Relaxed structures: Pnma Cr3C(010) on F-43m AlAs(110)

4 cells of Cr3C(010) on 4 of AlAs(110), with [101] along [1-1-2]; the film is strained by +1.6% and −3.6% in the plane and +1.5% along its normal. The learned potential PET-MAD placed the film on the substrate, for up to three pairs of terminations. DFT then relaxed up to 6 Å on each side of the interface, with the rest of the substrate held and the rest of the film rigid, and the same atoms of each slab alone.

The interface (36 Al, 36 As, 32 C and 96 Cr atoms), relaxed in r2SCAN+rVV10:
200
Lattice="4.0073 5.6672 0 -12.0219 5.6672 0 0 0 43.2" pbc="T T F"
As -6.015 4.08 6.757
As -2.008 4.08 6.757
As 2 4.08 6.757
As -6.015 9.747 6.757
Al -8.018 5.238 7.436
Al -4.011 5.238 7.436
Al -0.003 5.238 7.436
Al -8.018 10.905 7.436
Al -6.01 2.849 8.879
Al -2.003 2.849 8.879
Al 2.004 2.848 8.879
Al -6.01 8.516 8.879
As -0.001 1.425 8.992
As -8.015 7.093 8.992
As -4.008 7.093 8.992
As -0.001 7.093 8.992
As -6.01 4.222 10.955
As -2.003 4.222 10.955
As 2.005 4.222 10.955
Al -8.013 5.652 10.995
Al -4.006 5.652 10.995
Al 0.001 5.652 10.995
As -6.01 9.889 10.955
Al -8.013 11.32 10.995
As 0 1.417 12.978
Al -6.011 2.834 12.978
Al -2.004 2.834 12.978
Al 2.004 2.834 12.978
As -8.015 7.084 12.978
As -4.007 7.084 12.978
As 0 7.084 12.978
Al -6.011 8.501 12.978
Al 0 0 14.982
As -6.011 4.25 14.982
As -2.004 4.25 14.982
As 2.004 4.25 14.982
Al -8.015 5.667 14.982
Al -4.007 5.667 14.982
Al 0 5.667 14.982
As -6.011 9.918 14.982
As 0 1.417 16.985
Al -6.011 2.834 16.985
Al -2.004 2.834 16.985
Al 2.004 2.834 16.985
As -8.015 7.084 16.985
As -4.007 7.084 16.985
As 0 7.084 16.985
Al -6.011 8.501 16.985
Al -4.03 5.606 18.919
Al -0.033 0.042 19.035
As -6.023 4.177 19.007
As -1.983 4.296 18.979
As 2.001 4.263 18.963
Al -7.984 5.615 18.971
Al 0.023 5.685 18.973
As -6.023 9.953 19.02
Al -9.97 8.381 20.829
As -4.046 6.896 20.943
As -7.947 7.039 20.942
As 0.102 7.161 20.924
Al -2.051 8.311 20.939
As -0.091 1.514 21.037
Al -5.937 8.45 20.96
Al -2.014 3.074 21.1
As 2.522 3.763 22.954
Al -4.369 5.501 22.999
As -6.107 3.621 23.198
As -1.856 4.747 23.212
Al -0.594 0.647 23.297
Al 0.354 6.544 23.263
As -5.696 9.366 23.299
Al -7.963 7.207 23.418
Cr -3.558 3.196 24.428
Cr -4.576 7.479 24.638
Cr -7.764 9.911 24.599
Cr -9.658 5.691 24.714
Cr -6.38 5.696 24.703
Cr -1.899 7.238 24.696
Cr -0.908 3.061 24.761
Cr 1.622 4.815 24.779
Cr -8.093 4.038 25.266
Cr -0.536 5.356 25.349
Cr -9.401 8.206 25.287
Cr -2.275 1.315 25.387
Cr -3.299 5.406 25.362
Cr -6.549 8.126 25.359
Cr 0.414 1.045 25.494
Cr -5.428 3.768 25.535
Cr -7.985 6.394 26.542
Cr 0.675 3.442 26.603
Cr -1.993 3.579 26.646
Cr -3.027 7.73 26.638
C -4.974 8.325 26.627
C -7.893 8.979 26.589
Cr -6.315 10.43 26.637
C -0.825 1.973 26.715
C -6.782 4.822 26.698
Cr 2.995 4.922 26.657
C 1.015 5.498 26.705
C -1.832 6.163 26.653
Cr -5.281 6.263 26.706
C -9.973 6.787 26.667
Cr -0.283 7.612 26.682
C -3.935 3.978 26.786
Cr 0.463 1.073 27.94
Cr -8.215 4.013 27.9
Cr -0.55 5.345 27.935
Cr -9.245 8.226 27.914
Cr -6.568 8.188 27.918
Cr -2.21 1.184 27.979
Cr -5.56 3.911 27.999
Cr -3.216 5.438 27.956
Cr -0.781 3.023 28.697
Cr -3.469 3.087 28.708
Cr 1.535 4.492 28.696
Cr -9.475 5.917 28.674
Cr -6.808 5.863 28.678
Cr -1.782 7.258 28.707
Cr -4.475 7.35 28.704
Cr -7.808 10.093 28.688
Cr -1.017 0.623 29.978
C -2.189 2.249 29.978
Cr 1.307 2.198 29.977
C -5.059 3.017 29.981
Cr -7.028 3.457 29.978
C -0.05 4.434 29.981
Cr -2.019 4.874 29.978
Cr -4.704 5.032 29.977
C -8.2 5.083 29.978
C -11.07 5.85 29.981
Cr 0.305 6.449 29.977
C -3.191 6.5 29.978
C -6.061 7.267 29.981
Cr -8.03 7.707 29.978
C -9.202 9.333 29.978
Cr -5.706 9.282 29.977
Cr -0.761 2.997 31.272
Cr -3.482 3.114 31.267
Cr 1.527 4.531 31.267
Cr -6.772 5.831 31.272
Cr -9.493 5.947 31.267
Cr -1.763 7.247 31.272
Cr -4.484 7.364 31.267
Cr -7.774 10.081 31.272
Cr 0.464 1.111 32.016
Cr -2.261 1.226 32.015
Cr -5.547 3.945 32.016
Cr -8.272 4.06 32.015
Cr -0.538 5.362 32.016
Cr -3.263 5.476 32.015
Cr -6.549 8.195 32.016
Cr -9.274 8.31 32.015
C -0.822 2.003 33.293
Cr 0.679 3.438 33.333
Cr -2.017 3.563 33.321
C -3.973 4.032 33.303
C -6.833 4.836 33.293
Cr 2.992 4.98 33.321
C 1.036 5.449 33.303
Cr -5.332 6.271 33.333
C -1.824 6.253 33.293
Cr -8.028 6.397 33.321
C -9.984 6.866 33.303
Cr -0.322 7.688 33.333
Cr -3.019 7.814 33.321
C -4.975 8.283 33.303
C -7.835 9.087 33.293
Cr -6.333 10.522 33.333
Cr 0.441 1.117 34.556
Cr -2.24 1.212 34.559
Cr -8.251 4.046 34.559
Cr -5.569 3.951 34.556
Cr -0.56 5.367 34.556
Cr -3.242 5.463 34.559
Cr -6.571 8.201 34.556
Cr -9.253 8.296 34.559
Cr -0.754 3.028 35.435
Cr -3.456 3.159 35.424
Cr 1.553 4.576 35.424
Cr -6.765 5.862 35.435
Cr -9.467 5.992 35.424
Cr -1.756 7.279 35.435
Cr -4.458 7.409 35.424
Cr -7.767 10.112 35.435
C -2.209 2.131 36.447
C -5.114 3.169 36.442
C -0.105 4.585 36.442
C -8.22 4.964 36.447
C -11.125 6.002 36.442
C -3.211 6.381 36.447
C -6.116 7.419 36.442
C -9.222 9.214 36.447
Cr -1.049 0.615 36.491
Cr 1.233 2.268 36.495
Cr -7.06 3.448 36.491
Cr -2.051 4.865 36.491
Cr -4.778 5.102 36.495
Cr 0.231 6.518 36.495
Cr -8.062 7.699 36.491
Cr -5.78 9.352 36.495

The strained slab of Pnma Cr3C(010) alone (32 C and 96 Cr atoms), relaxed in r2SCAN+rVV10:
128
Lattice="4.0073 5.6672 0 -12.0219 5.6672 0 0 0 25.6" pbc="T T F"
Cr -3.546 2.924 6.924
Cr -0.96 3.343 6.932
Cr 1.463 4.34 6.924
Cr -9.557 5.757 6.924
Cr -6.971 6.177 6.932
Cr -4.548 7.174 6.924
Cr -1.962 7.594 6.932
Cr -7.973 10.427 6.932
Cr -2.172 1.254 7.546
Cr 0.476 1.26 7.528
Cr -8.183 4.088 7.546
Cr -5.534 4.094 7.528
Cr -3.174 5.505 7.546
Cr -0.525 5.511 7.528
Cr -9.185 8.338 7.546
Cr -6.536 8.345 7.528
Cr -4.306 2.099 8.776
Cr 0.703 3.516 8.776
Cr -1.984 3.631 8.777
C -3.964 4.124 8.825
Cr -10.317 4.933 8.776
Cr 3.025 5.047 8.777
C 1.045 5.541 8.825
Cr -5.308 6.35 8.776
Cr -7.995 6.464 8.777
C -9.975 6.958 8.825
Cr -2.986 7.881 8.777
C -4.966 8.375 8.825
C -0.799 2.056 8.852
C -6.81 4.89 8.852
C -1.801 6.307 8.852
C -7.812 9.14 8.852
Cr 0.467 1.174 10.089
Cr -2.215 1.274 10.107
Cr -5.544 4.008 10.089
Cr -8.226 4.108 10.107
Cr -0.535 5.425 10.089
Cr -3.217 5.524 10.107
Cr -6.545 8.258 10.089
Cr -9.228 8.358 10.107
Cr -0.775 3.109 10.854
Cr -3.466 3.194 10.86
Cr 1.544 4.611 10.86
Cr -6.786 5.943 10.854
Cr -9.477 6.027 10.86
Cr -4.468 7.444 10.86
Cr -1.777 7.36 10.854
Cr -7.788 10.193 10.854
Cr -1.01 0.724 12.131
C -2.182 2.349 12.131
Cr 1.314 2.298 12.13
C -5.052 3.117 12.134
Cr -7.021 3.557 12.131
C -0.043 4.534 12.134
Cr -2.012 4.974 12.131
Cr -4.697 5.132 12.13
C -8.193 5.183 12.131
C -11.063 5.951 12.134
Cr 0.313 6.549 12.13
C -3.183 6.6 12.131
C -6.054 7.367 12.134
Cr -8.023 7.808 12.131
C -9.194 9.434 12.131
Cr -5.699 9.382 12.13
Cr -0.754 3.097 13.426
Cr -3.475 3.214 13.42
Cr 1.534 4.631 13.42
Cr -6.765 5.931 13.426
Cr -9.486 6.048 13.42
Cr -1.756 7.348 13.426
Cr -4.477 7.465 13.42
Cr -7.767 10.181 13.426
Cr 0.471 1.212 14.169
Cr -2.254 1.326 14.168
Cr -5.54 4.045 14.169
Cr -8.265 4.16 14.168
Cr -0.531 5.462 14.169
Cr -3.256 5.577 14.168
Cr -6.542 8.296 14.169
Cr -9.267 8.41 14.168
C -0.815 2.103 15.446
C -6.826 4.936 15.446
C -1.817 6.353 15.446
C -7.828 9.187 15.446
Cr -4.322 2.121 15.487
Cr 0.687 3.538 15.487
Cr -2.01 3.664 15.474
C -3.966 4.132 15.456
Cr -10.333 4.955 15.487
Cr 2.999 5.08 15.474
C 1.043 5.549 15.456
Cr -5.324 6.371 15.487
Cr -8.021 6.497 15.474
C -9.977 6.966 15.456
Cr -3.012 7.914 15.474
C -4.968 8.383 15.456
Cr 0.449 1.217 16.709
Cr -2.233 1.312 16.713
Cr -8.244 4.146 16.713
Cr -5.562 4.051 16.709
Cr -0.553 5.468 16.709
Cr -3.235 5.563 16.713
Cr -6.564 8.301 16.709
Cr -9.246 8.396 16.713
Cr -0.747 3.128 17.588
Cr -3.449 3.259 17.577
Cr 1.56 4.676 17.577
Cr -6.758 5.962 17.588
Cr -9.46 6.093 17.577
Cr -1.748 7.379 17.588
Cr -4.451 7.509 17.577
Cr -7.759 10.212 17.588
Cr -1.042 0.715 18.645
C -2.202 2.231 18.6
Cr 1.24 2.368 18.648
C -5.107 3.269 18.595
Cr -7.053 3.548 18.645
C -0.098 4.686 18.595
Cr -2.044 4.965 18.645
C -8.213 5.064 18.6
Cr -4.77 5.202 18.648
C -11.118 6.103 18.595
C -3.203 6.481 18.6
Cr 0.239 6.619 18.648
C -6.109 7.519 18.595
Cr -8.055 7.799 18.645
C -9.214 9.315 18.6
Cr -5.772 9.452 18.648

The interface (36 Al, 36 As, 32 C and 96 Cr atoms), relaxed in r2SCAN+rVV10:
200
Lattice="4.0073 5.6672 0 -12.0219 5.6672 0 0 0 43.2" pbc="T T F"
As -6.015 4.08 6.64
As -2.008 4.08 6.64
As 2 4.08 6.64
As -6.015 9.747 6.64
Al -8.018 5.238 7.319
Al -4.011 5.238 7.319
Al -0.003 5.238 7.319
Al -8.018 10.905 7.319
Al -6.01 2.849 8.762
Al -2.003 2.849 8.762
Al 2.004 2.848 8.762
Al -6.01 8.516 8.762
As -0.001 1.425 8.875
As -8.015 7.093 8.875
As -4.008 7.093 8.875
As -0.001 7.093 8.875
As -6.01 4.222 10.839
As -2.003 4.222 10.839
As 2.005 4.222 10.839
As -6.01 9.889 10.839
Al -8.013 5.652 10.878
Al -4.006 5.652 10.878
Al 0.001 5.652 10.878
Al -8.013 11.32 10.878
As 0 1.417 12.861
Al -6.011 2.834 12.861
Al -2.004 2.834 12.861
Al 2.004 2.834 12.861
As -8.015 7.084 12.861
As -4.007 7.084 12.861
As 0 7.084 12.861
Al -6.011 8.501 12.861
Al 0 0 14.865
As -6.011 4.25 14.865
As -2.004 4.25 14.865
As 2.004 4.25 14.865
Al -8.015 5.667 14.865
Al -4.007 5.667 14.865
Al 0 5.667 14.865
As -6.011 9.918 14.865
As 0 1.417 16.869
Al -6.011 2.834 16.869
Al -2.004 2.834 16.869
Al 2.004 2.834 16.869
As -8.015 7.084 16.869
As -4.007 7.084 16.869
As 0 7.084 16.869
Al -6.011 8.501 16.869
As -6.014 4.386 18.707
Al -8.031 11.265 18.819
As 1.966 4.19 18.929
Al -0.033 5.617 18.883
Al -8.024 5.742 18.885
Al -3.962 5.677 18.863
As -5.978 9.945 18.896
As -2.011 4.176 18.962
Al -5.954 2.866 20.535
As -3.958 7.203 20.768
As -0.022 1.199 20.884
Al -2.018 2.649 20.941
As -0.071 7.04 20.878
As -7.928 7.212 20.86
Al -10.084 8.366 20.926
Al -5.921 8.654 21.01
As -5.803 4.316 22.47
Al -8.013 11.012 22.879
As -9.48 4.551 23.048
Al -4.197 6.336 23.044
Al -7.11 6.363 23.015
As 1.955 3.855 23.129
Al -0.858 7.174 23.268
As -2.171 3.276 23.356
Cr -4.483 3.912 24.424
Cr -7.325 3.985 24.371
Cr -10.629 6.693 24.498
Cr -5.726 8.071 24.464
Cr -8.334 8.339 24.518
Cr -1.442 1.11 24.602
Cr 0.298 5.201 24.561
Cr -2.268 5.446 24.583
Cr -3.461 2.067 25.422
Cr -2.174 7.788 25.518
Cr 1.615 3.303 25.582
Cr -1.113 3.465 25.636
C -5.913 4.731 25.637
Cr -9.445 4.762 25.568
Cr -4.443 6.233 25.573
Cr -7.131 6.303 25.586
Cr -8.139 10.591 25.592
C 0.083 1.9 25.667
C -9.049 6.782 25.709
C -4.121 8.257 25.671
C -6.925 9.058 25.735
C 1.939 5.301 25.778
C -0.862 6.32 25.769
C -3.052 4.019 25.873
Cr -7.338 3.975 26.927
Cr -1.349 1.142 26.954
Cr -4.681 3.889 26.969
Cr 0.33 5.244 26.954
Cr -2.296 5.444 26.972
Cr -10.665 6.703 26.956
Cr -5.667 8.145 26.971
Cr -8.335 8.223 26.971
Cr -5.916 5.818 27.64
Cr -0.871 7.262 27.648
Cr 0.108 2.956 27.673
Cr -2.559 3.053 27.679
Cr 2.427 4.464 27.678
Cr -8.581 5.89 27.664
Cr -3.576 7.336 27.65
Cr -6.915 10.07 27.658
Cr -0.121 0.582 28.984
C -1.291 2.188 28.992
C -4.154 2.997 28.981
Cr -6.149 3.425 28.973
C 0.849 4.392 28.974
Cr -1.133 4.851 28.99
C -7.298 5.044 28.977
Cr -3.812 5.03 28.961
C -10.156 5.801 28.972
Cr 1.19 6.419 28.968
C -2.284 6.487 28.972
C -5.145 7.213 28.957
Cr -7.131 7.679 28.977
Cr -9.811 7.83 28.968
C -8.303 9.29 28.985
Cr -4.812 9.261 28.971
Cr 0.136 2.962 30.257
Cr -2.584 3.078 30.251
Cr 2.425 4.495 30.251
Cr -5.875 5.795 30.257
Cr -8.595 5.912 30.251
Cr -0.866 7.212 30.257
Cr -3.586 7.329 30.251
Cr -6.877 10.046 30.257
Cr -1.364 1.19 30.999
Cr -4.649 3.909 31
Cr -7.374 4.024 30.999
Cr 0.36 5.326 31
Cr -2.365 5.441 30.999
Cr -10.66 6.743 31
Cr -5.651 8.16 31
Cr -8.376 8.274 30.999
C 0.07 1.943 32.295
Cr -3.421 1.965 32.29
Cr 1.588 3.382 32.29
Cr -1.125 3.545 32.264
C -3.096 4.016 32.301
Cr -9.432 4.799 32.29
C -5.941 4.777 32.295
C 1.913 5.433 32.301
Cr -4.423 6.215 32.29
C -0.932 6.194 32.295
Cr -7.135 6.379 32.264
C -9.107 6.85 32.301
Cr -2.126 7.796 32.264
C -4.098 8.267 32.301
C -6.943 9.027 32.295
Cr -8.137 10.629 32.264
Cr -1.36 1.211 33.572
Cr -4.666 3.881 33.586
Cr -7.371 4.045 33.572
Cr 0.343 5.297 33.586
Cr -2.362 5.462 33.572
Cr -10.677 6.714 33.586
Cr -5.668 8.131 33.586
Cr -8.373 8.295 33.572
Cr 0.129 2.993 34.333
Cr -2.551 3.17 34.335
Cr 2.458 4.587 34.335
Cr -5.882 5.827 34.333
Cr -8.562 6.004 34.335
Cr -0.872 7.244 34.333
Cr -3.553 7.421 34.335
Cr -6.883 10.077 34.333
C -1.34 2.122 35.525
C -7.351 4.956 35.525
C -2.341 6.372 35.525
C -8.353 9.206 35.525
C -4.149 3.031 35.597
C 0.861 4.448 35.597
C -10.159 5.865 35.597
C -5.15 7.282 35.597
Cr -0.079 0.657 35.691
Cr -6.09 3.49 35.691
Cr -1.08 4.907 35.691
Cr -3.85 5.042 35.693
Cr 1.159 6.459 35.693
Cr -7.091 7.741 35.691
Cr -9.861 7.876 35.693
Cr -4.852 9.293 35.693
Cr 0.149 2.888 36.629
Cr -2.442 3.265 36.625
Cr 2.567 4.682 36.625
Cr -5.862 5.722 36.629
Cr -8.454 6.099 36.625
Cr -0.853 7.139 36.629
Cr -3.444 7.516 36.625
Cr -6.864 9.972 36.629

The strained slab of Pnma Cr3C(010) alone (32 C and 96 Cr atoms), relaxed in r2SCAN+rVV10:
128
Lattice="4.0073 5.6672 0 -12.0219 5.6672 0 0 0 25.6" pbc="T T F"
Cr 0.619 5.169 6.745
Cr -1.177 1.285 6.834
Cr -2.622 5.295 6.778
Cr -10.692 6.891 6.848
Cr -8.289 8.495 6.829
Cr -4.76 3.843 6.896
Cr -7.379 4.091 6.894
Cr -5.674 8.271 6.886
C -0.913 5.994 7.707
Cr -3.378 1.842 7.834
Cr -1.016 3.745 7.819
Cr -9.428 4.964 7.831
Cr -4.393 6.28 7.797
Cr -7.153 6.465 7.805
Cr -2.013 7.667 7.806
Cr -8.205 10.707 7.769
Cr 1.66 3.456 7.862
C -3.037 3.821 7.946
C -3.935 8.195 7.92
C 0.109 2.157 8.045
C -5.899 4.983 7.962
C -9.063 6.967 7.972
C -6.889 9.269 8.025
C 1.928 5.567 8.091
Cr -2.341 5.435 9.135
Cr -4.658 3.917 9.182
Cr -7.323 4.069 9.163
Cr -10.655 6.796 9.223
Cr -5.618 8.207 9.17
Cr -8.289 8.364 9.241
Cr -1.282 1.302 9.262
Cr 0.322 5.397 9.253
Cr -2.563 3.172 9.927
Cr -5.893 5.894 9.914
Cr -8.554 6.027 9.934
Cr -3.537 7.425 9.915
Cr -6.868 10.184 9.923
Cr 0.14 3.094 9.957
Cr 2.462 4.605 9.968
Cr -0.892 7.31 9.965
Cr -0.095 0.703 11.249
C -4.133 3.084 11.235
Cr -6.113 3.536 11.238
C 0.872 4.514 11.25
Cr -1.119 4.95 11.247
C -7.284 5.141 11.241
Cr -3.806 5.127 11.213
C -10.134 5.917 11.244
Cr 1.218 6.54 11.249
C -5.117 7.308 11.212
Cr -7.094 7.787 11.236
Cr -9.788 7.947 11.233
Cr -4.782 9.36 11.215
C -1.271 2.316 11.26
C -2.282 6.554 11.252
C -8.272 9.401 11.256
Cr 0.156 3.069 12.524
Cr -2.564 3.186 12.519
Cr 2.445 4.602 12.519
Cr -5.855 5.902 12.524
Cr -8.575 6.019 12.519
Cr -0.846 7.319 12.524
Cr -3.566 7.436 12.519
Cr -6.857 10.153 12.524
Cr -1.343 1.298 13.267
Cr -4.629 4.017 13.268
Cr -7.354 4.131 13.267
Cr 0.38 5.433 13.268
Cr -2.345 5.548 13.267
Cr -10.64 6.85 13.268
Cr -5.631 8.267 13.268
Cr -8.356 8.382 13.267
Cr -1.104 3.653 14.532
Cr -7.115 6.486 14.532
Cr -2.106 7.903 14.532
Cr -8.117 10.737 14.532
Cr -3.401 2.072 14.558
C 0.09 2.051 14.563
Cr 1.608 3.489 14.558
C -3.076 4.124 14.568
Cr -9.412 4.906 14.558
C -5.921 4.884 14.563
C 1.933 5.541 14.568
Cr -4.403 6.323 14.558
C -0.912 6.301 14.563
C -9.087 6.957 14.568
C -4.077 8.374 14.568
C -6.923 9.135 14.563
Cr -1.34 1.318 15.84
Cr -7.351 4.152 15.84
Cr -2.342 5.569 15.84
Cr -8.353 8.402 15.84
Cr -4.646 3.988 15.853
Cr 0.363 5.405 15.853
Cr -10.657 6.821 15.853
Cr -5.648 8.238 15.853
Cr 0.15 3.101 16.6
Cr -2.531 3.278 16.603
Cr 2.478 4.694 16.603
Cr -5.861 5.934 16.6
Cr -8.542 6.111 16.603
Cr -0.852 7.351 16.6
Cr -3.533 7.528 16.603
Cr -6.863 10.184 16.6
C -1.32 2.229 17.793
C -7.33 5.063 17.793
C -2.321 6.48 17.793
C -8.332 9.313 17.793
C -4.128 3.139 17.864
C 0.881 4.556 17.864
C -10.139 5.972 17.864
C -5.13 7.389 17.864
Cr -0.059 0.764 17.959
Cr -6.07 3.598 17.959
Cr -1.06 5.014 17.959
Cr -3.83 5.15 17.961
Cr 1.179 6.566 17.961
Cr -7.071 7.848 17.959
Cr -9.841 7.983 17.961
Cr -4.832 9.4 17.961
Cr 0.169 2.995 18.896
Cr -2.422 3.372 18.892
Cr 2.587 4.789 18.892
Cr -5.842 5.829 18.896
Cr -8.433 6.206 18.892
Cr -0.833 7.246 18.896
Cr -3.424 7.623 18.892
Cr -6.844 10.079 18.896
